Relaxed surfaces of ZrTe (P-6m2)

Miller indices refer to the conventional cell with roughly a = 3.8 Å, c = 3.9 Å. A slab's termination, or an adsorbate's site, needn't be the most stable one. Unless it was free, the lattice is the bulk crystal's, which may come from another functional.

A (21-31) slab (26 Te and 26 Zr atoms), relaxed in r2SCAN with the first 24 atoms held:
52
Lattice="7.6433 0 0 1.7689 10.7086 0 0 0 30.2177" pbc="T T F"
Te 7.612 4.108 12.046
Te 8.496 9.462 12.046
Zr 2.843 3.588 12.243
Zr 3.727 8.943 12.243
Te 1.927 0.989 13.231
Te 2.811 6.344 13.231
Zr 4.801 0.47 13.429
Zr 5.685 5.824 13.429
Te 4.769 3.225 14.417
Te 5.654 8.579 14.417
Zr 7.643 2.705 14.615
Zr 8.528 8.06 14.615
Te 6.727 0.106 15.603
Te 7.612 5.461 15.603
Zr 2.843 4.941 15.801
Zr 3.727 10.295 15.801
Te 1.927 2.342 16.789
Te 2.811 7.696 16.789
Zr 4.801 1.822 16.986
Zr 5.685 7.176 16.986
Te 4.769 4.578 17.975
Te 5.654 9.932 17.975
Zr 7.643 4.058 18.172
Zr 8.528 9.412 18.172
Te 6.622 4.223 7.402
Te 7.506 9.577 7.402
Zr 6.308 1.522 8.41
Zr 7.193 6.876 8.41
Te 1.536 1.011 8.633
Te 2.421 6.365 8.633
Zr 1.256 3.812 9.436
Zr 2.141 9.166 9.436
Zr 5.543 4.404 10.063
Zr 6.427 9.758 10.063
Te 4.647 1.811 10.763
Te 5.531 7.165 10.763
Zr 7.569 1.376 11.133
Zr 8.453 6.73 11.133
Te 6.73 1.448 19.142
Te 7.614 6.802 19.142
Zr 1.972 0.913 19.328
Zr 2.856 6.267 19.328
Te 1.883 3.707 20.418
Te 2.767 9.061 20.418
Zr 4.842 3.159 20.554
Zr 5.726 8.513 20.554
Te 3.732 0.585 21.647
Zr 7.425 5.323 21.582
Te 4.617 5.939 21.647
Zr 8.31 10.677 21.582
Te 6.691 2.725 22.773
Te 7.576 8.079 22.773

A (10-11) slab (6 Te and 6 Zr atoms), relaxed in r2SCAN with the first 4 atoms held:
12
Lattice="3.8059 0 0 1.9029 5.0823 0 0 0 27.9626" pbc="T T F"
Te 3.806 1.567 12.518
Zr 1.903 3.752 12.936
Te 3.806 4.512 15.027
Zr 3.806 1.615 15.445
Te 1.903 0.695 7.373
Zr 3.806 2.757 8.103
Te 1.903 3.71 10.032
Zr 1.903 0.834 10.354
Te 1.903 2.394 17.454
Zr 3.806 4.603 18.15
Zr 1.903 2.782 20.175
Te 3.806 0.56 20.412

A (11-22) slab (24 Te and 24 Zr atoms), relaxed in r2SCAN:
48
Lattice="5.4269 0 0 0 13.1839 0 0 0 31.2784" pbc="T T F"
Te 1.312 10.954 7.325
Zr 3.842 9.757 7.853
Te 0.16 7.532 8.57
Te 0.054 1.116 8.693
Zr 2.662 13.018 8.971
Zr 2.856 6.893 9.056
Te 4.046 4.371 10.011
Zr 1.465 9.833 10.133
Zr 1.29 3.211 10.322
Te 4.18 10.97 10.324
Zr 0.136 0.055 11.482
Zr 0.059 6.586 11.484
Te 2.826 1.107 11.561
Te 2.799 7.729 11.691
Zr 4.188 3.356 12.827
Te 1.459 4.44 12.924
Te 1.476 11.013 12.927
Zr 4.19 9.915 12.997
Te 0.144 1.133 14.237
Zr 2.861 0.01 14.281
Zr 2.834 6.614 14.341
Te 0.125 7.695 14.284
Zr 1.516 3.316 15.634
Te 4.228 4.407 15.593
Zr 1.508 9.908 15.644
Te 4.223 10.999 15.685
Zr 0.19 0.023 16.937
Te 2.899 1.103 16.995
Zr 0.163 6.602 16.997
Te 2.881 7.724 17.042
Zr 4.262 3.323 18.281
Te 1.548 4.421 18.352
Te 1.565 11.032 18.355
Zr 4.263 9.948 18.452
Te 0.226 1.137 19.587
Te 0.198 7.699 19.718
Zr 2.888 6.647 19.797
Zr 2.966 13.177 19.794
Te 4.271 4.378 20.954
Zr 1.735 9.803 20.956
Zr 1.56 3.241 21.145
Te 4.405 10.963 21.268
Zr 0.168 0.301 22.222
Zr 0.362 6.426 22.307
Te 2.97 7.708 22.586
Te 2.864 0.94 22.709
Zr 4.609 3.165 23.426
Te 1.712 4.362 23.954

A (20-23) slab (15 Te and 15 Zr atoms), relaxed in r2SCAN with the first 12 atoms held:
30
Lattice="3.8059 0 0 1.9029 12.5553 0 0 0 30.0644" pbc="T T F"
Zr 1.903 9.748 12.409
Te 3.806 0.115 12.578
Zr 1.903 2.172 13.424
Te 1.903 5.095 13.593
Zr 3.806 7.152 14.44
Te 3.806 10.075 14.609
Zr 1.903 12.132 15.455
Te 3.806 2.499 15.625
Zr 1.903 4.557 16.471
Te 1.903 7.479 16.64
Zr 3.806 9.536 17.487
Te 3.806 12.459 17.656
Te 1.903 0.567 7.37
Te 3.806 5.365 8.394
Zr 3.806 2.318 8.512
Zr 1.903 7.23 9.536
Te 1.903 10.246 9.477
Zr 3.806 12.324 10.299
Te 1.903 2.721 10.62
Zr 3.806 4.816 11.339
Te 3.806 7.698 11.62
Zr 3.806 1.974 18.61
Te 3.806 4.881 18.592
Te 1.903 9.813 19.577
Zr 1.903 6.882 19.708
Zr 3.806 11.787 20.603
Te 1.903 2.258 20.949
Zr 3.806 4.579 21.316
Te 3.806 7.412 22.011
Zr 1.903 9.801 22.302

A (21-33) slab (15 Te and 15 Zr atoms), relaxed in r2SCAN with the first 10 atoms held:
30
Lattice="5.4269 0 0 -1.3345 9.9805 0 0 0 27.6928" pbc="T T F"
Te 1.468 5.276 11.98
Zr 4.181 4.187 12.129
Te 0.133 8.725 12.876
Zr 2.847 7.637 13.025
Te 0.133 2.195 13.772
Zr 2.847 1.106 13.921
Te 4.226 5.644 14.668
Zr 1.512 4.556 14.817
Te 2.891 9.094 15.564
Zr 0.178 8.006 15.713
Te -0.056 7.945 7.274
Zr 2.531 6.988 7.936
Te 0.075 1.444 8.252
Zr 2.677 0.175 8.667
Te 4.038 4.799 9.151
Zr 1.308 3.772 9.556
Zr 0.106 7.22 10.223
Te 2.839 8.369 10.289
Te 2.819 1.819 11.076
Zr 0.129 0.773 11.167
Te 2.894 2.559 16.381
Zr 0.199 1.445 16.696
Te 1.535 5.984 17.299
Zr 4.237 4.864 17.608
Zr 3.067 8.236 18.297
Te 0.309 9.411 18.419
Zr 2.781 2.079 19.101
Te 0.047 2.762 19.469
Zr 1.823 5.03 19.897
Te 4.338 6.354 20.232

A (11-22) slab (12 Te and 12 Zr atoms), relaxed in r2SCAN:
24
Lattice="5.4269 0 0 0 6.5919 0 0 0 29.9219" pbc="T T F"
Te 1.37 4.42 7.288
Zr 3.956 3.36 7.79
Te 5.424 1.004 8.673
Zr 2.709 6.5 8.96
Zr 1.436 3.271 10.095
Te 4.155 4.407 10.321
Zr 0.109 0.056 11.505
Te 2.811 1.129 11.583
Te 1.463 4.407 12.904
Zr 4.176 3.302 12.974
Zr 2.854 0.006 14.291
Te 0.14 1.099 14.258
Zr 1.505 3.302 15.631
Te 4.219 4.395 15.664
Zr 0.183 0.006 16.948
Te 2.896 1.111 17.018
Te 1.548 4.425 18.339
Zr 4.249 3.352 18.417
Te 0.204 1.111 19.6
Zr 2.923 6.567 19.827
Zr 1.65 3.204 20.962
Te 4.362 4.3 21.249
Zr 0.403 0.064 22.132
Te 2.989 1.124 22.634

A (0001) slab (8 Te and 8 Zr atoms), relaxed in r2SCAN:
16
Lattice="3.8059 0 0 0 6.5919 0 0 0 30.4746" pbc="T T F"
Te 1.903 5.408 7.502
Zr 0 6.566 9.378
Zr 1.903 3.359 9.477
Te 0 2.194 11.335
Te 1.903 5.518 11.382
Zr 0 0.028 13.304
Zr 1.903 3.285 13.281
Te 0 2.207 15.245
Te 1.903 5.503 15.23
Zr 1.903 3.324 17.17
Zr 0 6.581 17.194
Te 0 2.222 19.093
Te 1.903 5.49 19.139
Zr 0 0.063 20.997
Zr 1.903 3.27 21.097
Te 0 2.112 22.973

A (11-23) slab (30 Te and 30 Zr atoms), relaxed in r2SCAN:
60
Lattice="6.5919 0 0 0 13.7923 0 0 0 31.0128" pbc="T T F"
Te 1.404 11.097 6.92
Zr 0.003 13.417 7.803
Te 5.517 2.681 7.857
Zr 3.385 12.123 8.741
Zr 6.5 5.168 8.831
Te 5.548 8.051 8.888
Te 2.273 1.056 8.999
Zr 6.534 10.784 9.56
Zr 3.446 3.659 9.748
Te 2.328 6.396 9.976
Te 5.492 13.345 10.329
Zr 0.036 2.201 10.641
Zr 3.41 9.081 10.631
Te 2.184 11.708 11.261
Te 5.522 4.819 11.377
Zr 0.054 7.503 11.605
Zr 3.261 0.618 11.764
Te 2.199 3.253 12.346
Te 5.525 10.148 12.284
Zr 3.266 5.932 12.781
Zr 0.031 12.798 12.892
Te 2.212 8.58 13.302
Te 5.51 1.683 13.391
Zr 3.319 11.225 13.892
Zr 0.033 4.321 13.988
Te 5.516 7.01 14.361
Te 2.224 0.105 14.458
Zr 0.023 9.664 14.949
Zr 3.32 2.757 15.018
Te 2.253 5.426 15.506
Te 5.496 12.322 15.506
Zr 3.32 8.095 15.994
Zr 0.023 1.187 16.064
Te 2.224 10.747 16.555
Te 5.516 3.841 16.652
Zr 0.033 6.53 17.025
Zr 3.319 13.418 17.121
Te 5.51 9.168 17.622
Te 2.212 2.272 17.711
Zr 0.031 11.845 18.12
Zr 3.266 4.919 18.232
Te 5.525 0.703 18.728
Te 2.199 7.599 18.667
Zr 3.261 10.234 19.249
Zr 0.054 3.349 19.408
Te 5.522 6.033 19.636
Te 2.184 12.936 19.752
Zr 3.41 1.77 20.382
Zr 0.036 8.651 20.372
Te 5.492 11.298 20.684
Te 2.328 4.455 21.037
Zr 3.446 7.192 21.264
Zr 6.534 0.068 21.453
Te 2.273 9.795 22.014
Te 5.548 2.801 22.125
Zr 6.5 5.683 22.182
Zr 3.385 12.521 22.272
Te 5.517 8.171 23.156
Zr 0.003 11.227 23.21
Te 1.404 13.546 24.093

A (10-12) slab (9 Te and 9 Zr atoms), relaxed in r2SCAN with the first 8 atoms held:
18
Lattice="3.8059 0 0 0 7.6433 0 0 0 29.4582" pbc="T T F"
Zr 0 3.916 11.949
Te 0 6.79 12.505
Zr 1.903 1.074 13.617
Te 1.903 3.948 14.173
Zr 0 5.874 15.285
Te 0 1.105 15.841
Zr 1.903 3.032 16.953
Te 1.903 5.906 17.51
Te 1.903 0.305 7.407
Zr 0 1.867 8.789
Te 0 4.827 9.111
Zr 1.903 6.761 10.207
Te 1.903 1.981 10.931
Zr 0 0.176 18.719
Te 0 3.046 19.057
Zr 1.903 4.846 20.359
Te 1.903 0.194 21.032
Zr 0 2.55 21.726

A (10-14) slab (30 Te and 30 Zr atoms), relaxed in r2SCAN with the first 24 atoms held:
60
Lattice="7.6117 0 0 0 13.7397 0 0 0 28.9205" pbc="T T F"
Zr 1.903 5.341 11.831
Zr 5.709 5.341 11.831
Te 0 11.157 12.14
Te 3.806 11.157 12.14
Zr 0 2.179 12.759
Zr 3.806 2.179 12.759
Te 1.903 7.994 13.068
Te 5.709 7.994 13.068
Zr 1.903 12.756 13.687
Zr 5.709 12.756 13.687
Te 0 4.832 13.996
Te 3.806 4.832 13.996
Zr 0 9.593 14.615
Zr 3.806 9.593 14.615
Te 1.903 1.669 14.924
Te 5.709 1.669 14.924
Zr 1.903 6.43 15.543
Zr 5.709 6.43 15.543
Te 0 12.246 15.852
Te 3.806 12.246 15.852
Zr 0 3.268 16.471
Zr 3.806 3.268 16.471
Te 1.903 9.084 16.78
Te 5.709 9.084 16.78
Te 1.903 1.285 6.807
Zr 1.908 3.777 8.306
Te 3.814 10.272 8.342
Te 7.603 10.27 8.341
Zr 5.703 3.967 8.36
Zr 3.852 1.364 8.959
Zr 7.566 1.364 8.958
Te 1.904 6.818 9.271
Te 5.708 6.862 9.275
Zr 1.902 11.539 9.994
Zr 5.71 11.576 9.991
Te 3.813 3.761 10.422
Te 7.605 3.762 10.417
Zr 0.017 8.496 10.786
Zr 3.79 8.497 10.785
Te 1.903 0.566 11.122
Te 5.709 0.561 11.159
Zr 1.926 0.062 17.471
Zr 5.686 0.061 17.471
Te 3.806 5.861 17.67
Te 0 5.959 17.876
Zr 0 10.665 18.415
Zr 3.806 10.655 18.442
Te 1.897 2.739 18.492
Te 5.715 2.737 18.491
Zr 2.131 7.575 19.26
Zr 5.48 7.573 19.261
Te 0 13.319 19.657
Te 3.805 13.36 19.749
Zr 3.809 4.142 20.175
Zr 7.609 3.979 20.265
Te 1.882 10.048 20.555
Te 5.731 10.047 20.555
Zr 1.703 1.579 20.957
Zr 5.906 1.578 20.957
Te 3.804 6.615 21.528
